Relaxed point defects in MnFe14Si (Cmmm)

Each is one defect in a periodic cell, named by the atoms that it adds and removes. Nearby atoms may have rearranged, and its site needn't be the most stable one. Unless it was free, the lattice is the bulk crystal's, which may come from another functional.

One interstitial C atom (CFe56Mn4Si4, net moment 155.8 μB), relaxed in r2SCAN with the lattice free:
65
Lattice="-5.8356 -8.0626 0 -5.8357 8.0626 0 5.8356 0 -8.0647" pbc="T T T"
Si 2.919 -0.038 -8.059
Si -2.917 0.051 -8.059
Mn -2.917 -4.025 -8.027
Si -0.1 -4.025 -7.986
Fe -4.336 -1.986 -8.048
Fe -1.498 -1.986 -8.048
Fe 1.499 1.999 -8.048
Fe 4.338 1.999 -8.048
Si 0.102 4.038 -7.986
Fe -0.006 -6.035 -6.081
Fe -0.006 -2.014 -6.081
Fe 2.919 -2.001 -6.105
Fe -2.917 2.014 -6.105
Fe 0.007 2.027 -6.081
Fe -4.362 4.038 -6.058
Fe -1.472 4.038 -6.058
Fe 0.007 6.049 -6.081
Fe -2.917 -6.048 -6.047
Fe -4.36 -4.025 -5.963
Fe -1.474 -4.025 -5.963
Fe -2.917 -2.002 -6.047
Fe -7.302 0.004 -6.02
Fe -4.368 0.009 -6.02
Fe -1.466 0.009 -6.02
Fe 1.468 0.004 -6.02
Fe 1.486 -1.994 -4.056
Fe -4.35 2.007 -4.056
Fe -1.484 2.007 -4.056
Fe -5.765 4.038 -4.06
Fe -2.917 4.038 -4.068
Fe -0.069 4.038 -4.06
Fe -1.484 6.069 -4.056
Fe -2.917 -8.033 -4.042
Fe -2.917 -4.025 -3.974
Fe -4.407 -2.017 -4.027
Fe -1.427 -2.017 -4.027
Fe -5.835 0.007 -4.039
Fe -2.917 -0.017 -4.042
Fe 0.001 0.007 -4.039
Fe -7.263 2.03 -4.027
Fe 1.429 2.03 -4.027
Fe -4.351 -8.014 -2.047
Fe -2.917 -6.01 -1.996
Fe -4.713 -4.025 -2.003
C -2.917 -4.025 -2.001
Fe -8.753 -1.976 -1.995
Fe -5.913 -1.962 -1.992
Fe -2.917 -2.039 -1.996
Fe -7.319 0.048 -2.047
Fe -4.351 -0.035 -2.047
Fe -1.483 -0.035 -2.047
Fe -5.757 1.975 -1.992
Fe -2.917 1.989 -1.995
Fe -0.077 1.975 -1.992
Fe -6.957 4.038 -2.003
Fe -4.337 4.038 -2.042
Fe -1.497 4.038 -2.042
Fe -5.757 6.101 -1.992
Mn -2.917 -4.025 -0.064
Mn -5.835 -8.056 -0.001
Fe -4.402 -6.019 -0.012
Fe -4.402 -2.03 -0.012
Mn -5.835 0.007 -0.001
Fe -7.267 2.043 -0.012
Fe -7.267 6.032 -0.012
